Relaxed point defects in Cu2SiO3 (Immm)

Each is one defect in a periodic cell, named by the atoms that it adds and removes. Nearby atoms may have rearranged, and its site needn't be the most stable one. Unless it was free, the lattice is the bulk crystal's, which may come from another functional.

Si in place of one O atom (Cu32O47Si17, charge -2), relaxed in r2SCAN:
96
Lattice="3.9862 -6.098 8.2965 -3.9862 -6.098 -8.2965 11.9586 -6.098 -8.2965" pbc="T T T"
Cu 6.815 -12.081 -14.458
O 9.274 -10.579 -13.795
Cu 9.601 -13.963 -12.509
Cu 6.485 -10.358 -12.462
Cu 9.172 -10.399 -12.02
O 9.673 -13.951 -10.654
O 6.434 -10.327 -10.586
O 10.384 -7.916 -10.597
O 5.577 -7.839 -10.642
Cu 6.661 -12.141 -10.434
Cu 9.433 -12.18 -10.294
O 9.354 -10.344 -10.163
O 3.94 -9.811 -9.932
Si 5.469 -9.256 -9.863
Si 2.446 -9.167 -9.926
Si 10.512 -15.093 -9.843
Si 10.44 -9.242 -9.679
O 2.039 -8.799 -8.418
O 9.957 -15.133 -8.319
O 5.892 -9.037 -8.314
O 10.049 -8.791 -8.176
Cu -2.581 -6.146 -7.074
Si 2.369 -9.246 -6.9
Si 10.517 -15.03 -6.805
O 12.085 -14.666 -6.8
O 3.881 -9.862 -6.828
Si 5.398 -9.282 -6.792
O 11.979 -9.855 -6.71
Si 10.522 -9.156 -6.683
O 1.312 -10.367 -6.429
O 6.616 -13.995 -6.16
Cu 6.619 -12.152 -6.19
Cu 9.476 -12.044 -6.147
O 6.383 -10.339 -6.053
O -2.26 -7.906 -6.051
Cu 2.526 -6.089 -6.092
Cu 5.337 -6.068 -6.065
O 10.219 -16.414 -6.009
O 9.666 -13.854 -6.046
O 9.447 -10.208 -6.042
O 2.285 -7.903 -6
O 5.44 -7.893 -5.957
O 10.547 -7.792 -5.82
Cu 1.178 -10.448 -4.56
Cu 6.683 -13.939 -4.311
Cu 9.53 -13.926 -4.206
Cu 6.528 -10.289 -4.2
Cu 9.401 -10.261 -4.201
Cu 2.485 -8.039 -4.165
Cu 5.302 -7.872 -4.094
Cu 2.512 -4.321 -4.114
Cu 5.372 -4.213 -4.118
Cu 10.749 -7.822 -3.998
O 1.385 -10.627 -2.794
O 6.422 -13.891 -2.488
O 9.553 -10.313 -2.367
Cu 6.572 -12.08 -2.277
Cu 9.356 -12.125 -2.253
O 14.205 -10.416 -2.267
O 6.429 -10.256 -2.341
O 2.519 -8.157 -2.332
O 2.359 -4.447 -2.283
O 5.388 -4.134 -2.267
O 5.52 -7.796 -2.243
Cu 2.475 -6.305 -2.236
Cu 5.321 -5.977 -2.175
O 1.61 -1.835 -2.214
Cu 14.649 -12.202 -2.084
O 10.592 -7.882 -2.145
Si 1.585 -9.411 -1.709
O 8.031 -8.295 -1.553
Si 6.498 -8.86 -1.514
Si 9.528 -8.93 -1.524
O 0.124 -8.631 -1.547
Si 1.517 -3.286 -1.491
O -0.034 -3.797 -1.42
Cu 1.385 -12.238 -1.193
Si 2.575 -10.598 0.013
O 9.941 -9.286 -0.006
O 6.075 -9.074 0.028
O 2.09 -3.225 0.023
Si 9.549 -8.971 1.524
Si 6.514 -8.927 1.578
O 8.048 -8.358 1.599
Si 1.586 -3.274 1.562
Si 1.571 -9.378 1.709
Cu 5.305 -6.111 2.002
O 6.478 -10.364 2.322
O 2.528 -8.154 2.33
Cu 2.524 -6.301 2.263
O 2.414 -4.446 2.333
O 9.631 -10.362 2.353
O 5.562 -7.89 2.37
Cu 2.59 -8.029 4.165
Cu 5.434 -7.894 4.241
Cu 2.43 -4.377 4.182

Si in place of one O atom (Cu32O47Si17, charge +1, atomic moments summing to 0.8 μB), loosely relaxed in r2SCAN:
96
Lattice="3.9862 -6.098 8.2965 -3.9862 -6.098 -8.2965 11.9586 -6.098 -8.2965" pbc="T T T"
Cu 8.978 -10.776 -12.71
Cu 9.797 -14.277 -12.571
Cu 6.522 -10.234 -12.437
Cu 8.855 -12.576 -10.969
O 9.634 -14.229 -10.745
Si 8.51 -10.473 -10.573
O 2.568 -7.839 -10.608
O 6.719 -10.161 -10.454
O 10.02 -7.876 -10.505
Cu 6.531 -12.078 -10.262
Si 10.607 -15.19 -9.891
O 4.148 -9.823 -9.874
Si 2.592 -9.252 -9.819
Si 5.587 -9.095 -9.782
Si 10.175 -9.195 -9.582
O 9.994 -15.372 -8.397
O 2.152 -9.038 -8.29
O 6.077 -8.879 -8.276
O 10.048 -8.789 -8.032
Si 10.414 -15.104 -6.853
O 11.981 -14.695 -6.825
O 4.127 -9.828 -6.76
Si 2.595 -9.274 -6.758
Si 5.618 -9.193 -6.737
O 12.023 -9.968 -6.628
Si 10.585 -9.227 -6.565
Cu -2.325 -6.401 -6.299
O -2.478 -4.604 -6.253
Cu 2.605 -6.053 -6.172
O 9.529 -13.933 -6.148
Cu 6.605 -12.09 -6.111
Cu 9.426 -12.095 -6.125
O -1.99 -8.173 -6.098
O 10.157 -16.457 -5.974
O 6.399 -13.906 -6
O 1.621 -10.335 -6.021
O 6.625 -10.256 -6.047
O 2.521 -7.86 -5.981
Cu 5.374 -5.992 -6.031
O 9.513 -10.262 -5.93
O 5.667 -7.794 -5.938
Cu 10.594 -6.042 -5.938
O 10.733 -7.855 -5.712
Cu 9.43 -13.922 -4.277
Cu 6.579 -13.925 -4.161
Cu 1.592 -10.394 -4.162
Cu 6.598 -10.285 -4.175
Cu 2.341 -4.281 -4.232
Cu 9.385 -10.281 -4.099
Cu 2.673 -7.903 -4.146
Cu 5.428 -7.817 -4.106
Cu 5.352 -4.186 -4.034
Cu 10.693 -7.829 -3.882
O 9.667 -13.891 -2.416
O 14.686 -10.477 -2.43
O 2.158 -4.333 -2.419
O 1.775 -10.44 -2.312
O 6.36 -10.308 -2.332
O 9.537 -10.277 -2.266
O 2.606 -7.94 -2.304
O 5.434 -7.832 -2.266
Cu 2.507 -6.117 -2.277
O 1.232 -1.857 -2.298
Cu 14.557 -12.257 -2.242
Cu 1.355 -12.226 -2.189
Cu 6.622 -12.114 -2.2
Cu 9.386 -12.09 -2.239
Cu 5.359 -6.01 -2.152
O 5.546 -4.19 -2.203
O 10.415 -7.8 -2.06
Si 1.225 -3.314 -1.586
Si 1.671 -9.015 -1.539
Si 6.391 -8.9 -1.521
O 0.138 -8.466 -1.511
O 7.911 -8.318 -1.49
O -0.341 -3.826 -1.52
Si 9.415 -8.908 -1.416
O 1.866 -3.257 -0.109
O 2.171 -9.16 -0.01
O 5.884 -9.101 -0.008
O 9.863 -9.184 0.1
Si 1.536 -9.193 1.469
Si 6.352 -8.903 1.522
Si 1.633 -3.477 1.465
Si 9.378 -8.881 1.61
O 7.863 -8.293 1.582
O 2.575 -4.615 2.132
O 6.306 -10.352 2.233
Cu 5.384 -6.054 2.21
O 5.348 -7.881 2.286
Cu 2.608 -6.443 2.254
O 9.426 -10.273 2.431
O 2.431 -8.265 2.457
Cu 2.821 -4.494 3.996
Cu 5.179 -7.898 4.135
Cu 2.162 -8.232 4.271

Si in place of one O atom (Cu32O47Si17, charge -1, atomic moments summing to 0.5 μB), loosely relaxed in r2SCAN:
96
Lattice="3.9862 -6.098 8.2965 -3.9862 -6.098 -8.2965 11.9586 -6.098 -8.2965" pbc="T T T"
O 9.299 -10.619 -13.764
Cu 9.608 -13.967 -12.514
Cu 6.467 -10.325 -12.448
Cu 9.164 -10.429 -11.991
O 9.662 -13.956 -10.66
O 6.437 -10.31 -10.583
O 10.4 -7.922 -10.574
O 5.576 -7.826 -10.634
Cu 6.641 -12.123 -10.437
Cu 9.423 -12.186 -10.275
O 9.349 -10.349 -10.141
Si 10.507 -15.086 -9.852
O 3.94 -9.802 -9.934
Si 2.446 -9.161 -9.935
Si 5.467 -9.243 -9.854
Si 10.444 -9.256 -9.662
O 2.022 -8.8 -8.429
O 10.001 -15.121 -8.316
O 5.896 -9.033 -8.308
O 10.066 -8.789 -8.164
Cu -2.494 -6.212 -7.051
Si 2.365 -9.25 -6.919
Si 10.506 -15.01 -6.786
O 3.877 -9.857 -6.83
Si 5.397 -9.281 -6.79
O 12.085 -14.653 -6.738
O 11.983 -9.871 -6.699
Si 10.528 -9.164 -6.672
O 1.31 -10.376 -6.446
O 6.622 -13.991 -6.155
Cu 6.614 -12.15 -6.189
Cu 9.46 -12.031 -6.127
O -2.248 -7.925 -6.062
Cu 2.542 -6.095 -6.116
Cu 5.352 -6.065 -6.077
Cu 10.684 -5.984 -6.11
O 10.224 -16.404 -6.004
O 9.651 -13.844 -6.038
O 6.377 -10.337 -6.045
O 9.444 -10.195 -6.026
O 2.26 -7.902 -6.025
O 5.432 -7.89 -5.957
O 10.587 -7.79 -5.822
Cu 1.177 -10.468 -4.585
Cu 6.678 -13.932 -4.307
Cu 9.501 -13.903 -4.195
Cu 6.519 -10.279 -4.193
Cu 9.388 -10.252 -4.185
Cu 2.49 -8.027 -4.202
Cu 5.315 -7.86 -4.096
Cu 2.512 -4.33 -4.134
Cu 5.377 -4.208 -4.13
Cu 10.759 -7.819 -3.995
O 1.401 -10.665 -2.82
O 6.419 -13.88 -2.487
O 9.56 -10.303 -2.357
O 2.554 -8.167 -2.368
Cu 6.582 -12.07 -2.277
O 14.224 -10.419 -2.265
O 6.418 -10.248 -2.333
Cu 2.519 -6.309 -2.272
O 2.365 -4.458 -2.3
O 5.385 -4.122 -2.282
Cu 9.369 -12.113 -2.228
O 5.529 -7.785 -2.245
Cu 5.343 -5.963 -2.19
O 1.611 -1.851 -2.208
Cu 14.576 -12.209 -2.114
O 10.591 -7.864 -2.148
Si 1.566 -9.38 -1.827
O 0.124 -8.616 -1.6
Si 6.504 -8.85 -1.513
Si 9.537 -8.92 -1.517
O 8.035 -8.292 -1.537
Si 1.521 -3.315 -1.496
O -0.032 -3.814 -1.427
Cu 1.421 -12.307 -1.225
Si 2.274 -10.528 0.007
O 9.97 -9.277 -0.007
O 6.049 -9.073 0.025
O 2.091 -3.24 0.017
Si 9.563 -8.968 1.519
Si 6.524 -8.929 1.568
O 8.055 -8.366 1.582
Si 1.59 -3.301 1.556
Si 1.549 -9.352 1.825
Cu 5.319 -6.12 1.984
O 6.469 -10.37 2.303
O 9.641 -10.36 2.345
Cu 2.555 -6.314 2.279
O 2.422 -4.461 2.334
O 2.572 -8.174 2.36
O 5.574 -7.893 2.372
Cu 2.633 -8.04 4.198
Cu 5.457 -7.897 4.24
Cu 2.435 -4.376 4.18

Si in place of one Cu atom (Cu31O48Si17, charge +1), relaxed in r2SCAN:
96
Lattice="3.9862 -6.098 8.2965 -3.9862 -6.098 -8.2965 11.9586 -6.098 -8.2965" pbc="T T T"
Cu 9.376 -14.041 -12.423
Cu 6.628 -10.338 -12.391
Si 8.838 -9.562 -12.348
O 9.639 -10.272 -10.979
Cu 9.417 -12.126 -10.743
O 9.535 -13.95 -10.569
O 5.626 -7.958 -10.624
O 2.446 -7.914 -10.632
O 10.465 -7.851 -10.61
Cu 6.542 -12.257 -10.518
O 6.49 -10.437 -10.504
Si 10.535 -9.308 -9.914
Si 10.449 -15.054 -9.808
O 3.996 -9.899 -9.794
Si 2.48 -9.302 -9.795
Si 5.517 -9.34 -9.783
O 9.914 -9.298 -8.429
O 9.905 -15.33 -8.307
O 6.01 -9.078 -8.272
O 2.012 -9.041 -8.264
Si 10.395 -9.393 -6.863
Si 10.375 -15.147 -6.776
O 11.916 -14.607 -6.753
O 11.947 -9.869 -6.844
O 4 -9.882 -6.741
Si 2.481 -9.304 -6.735
Si 5.521 -9.308 -6.746
Cu 9.332 -12.268 -6.12
Cu 6.598 -12.197 -6.123
O 9.467 -10.451 -6.073
O 10.267 -7.969 -6.097
Cu 10.434 -6.16 -6.13
Cu 5.391 -6.094 -6.054
O 10.312 -16.554 -5.96
O 9.429 -14.089 -6.01
O 6.501 -14.02 -6.048
O 1.499 -10.387 -6.021
O 6.513 -10.371 -6.029
O -2.5 -7.836 -5.982
Cu 2.598 -6.121 -6.023
O 2.407 -7.933 -5.863
O 5.579 -7.906 -5.937
Cu -2.668 -5.999 -5.838
O -2.436 -4.136 -5.556
Cu 6.568 -14.018 -4.189
Cu 9.386 -14.042 -4.159
Cu 1.43 -10.392 -4.167
Cu 6.566 -10.373 -4.181
Cu 9.384 -10.437 -4.209
Cu 10.454 -7.986 -4.227
Cu 5.422 -7.907 -4.09
Cu 2.63 -4.329 -4.09
Cu 5.427 -4.271 -4.103
Cu 2.584 -7.956 -4.005
O 9.547 -10.429 -2.356
O 14.356 -10.335 -2.364
O 10.465 -7.977 -2.365
O 1.629 -1.848 -2.384
O 1.567 -10.43 -2.31
O 6.383 -10.389 -2.344
Cu 1.428 -12.24 -2.228
Cu 6.591 -12.198 -2.235
Cu 9.389 -12.241 -2.206
Cu 14.599 -12.13 -2.181
O 5.482 -7.915 -2.237
Cu 5.394 -6.089 -2.152
O 2.56 -4.326 -2.228
O 5.487 -4.262 -2.241
O 2.528 -7.99 -2.124
Cu 2.625 -6.155 -2.088
Si 9.498 -9.017 -1.558
O 0.058 -3.825 -1.595
Si 6.461 -8.994 -1.525
O 7.986 -8.425 -1.549
Si 1.586 -3.233 -1.547
Si 1.535 -9.067 -1.439
O 0.031 -8.448 -1.418
O 5.992 -9.255 0
O 9.995 -9.211 -0.029
O 1.996 -2.918 -0.019
O 1.97 -9.427 0.108
Si 6.475 -9.01 1.521
Si 9.515 -8.988 1.506
O 7.989 -8.422 1.517
Si 1.489 -3.144 1.498
Si 1.498 -8.981 1.579
Cu 2.595 -6.016 2.114
O 5.473 -7.941 2.235
O 2.449 -7.844 2.226
Cu 5.4 -6.11 2.173
O 2.484 -4.19 2.244
O 9.584 -10.381 2.338
O 6.415 -10.399 2.358
Cu 5.459 -7.944 4.079
Cu 2.453 -7.73 4.104
Cu 2.557 -4.241 4.09
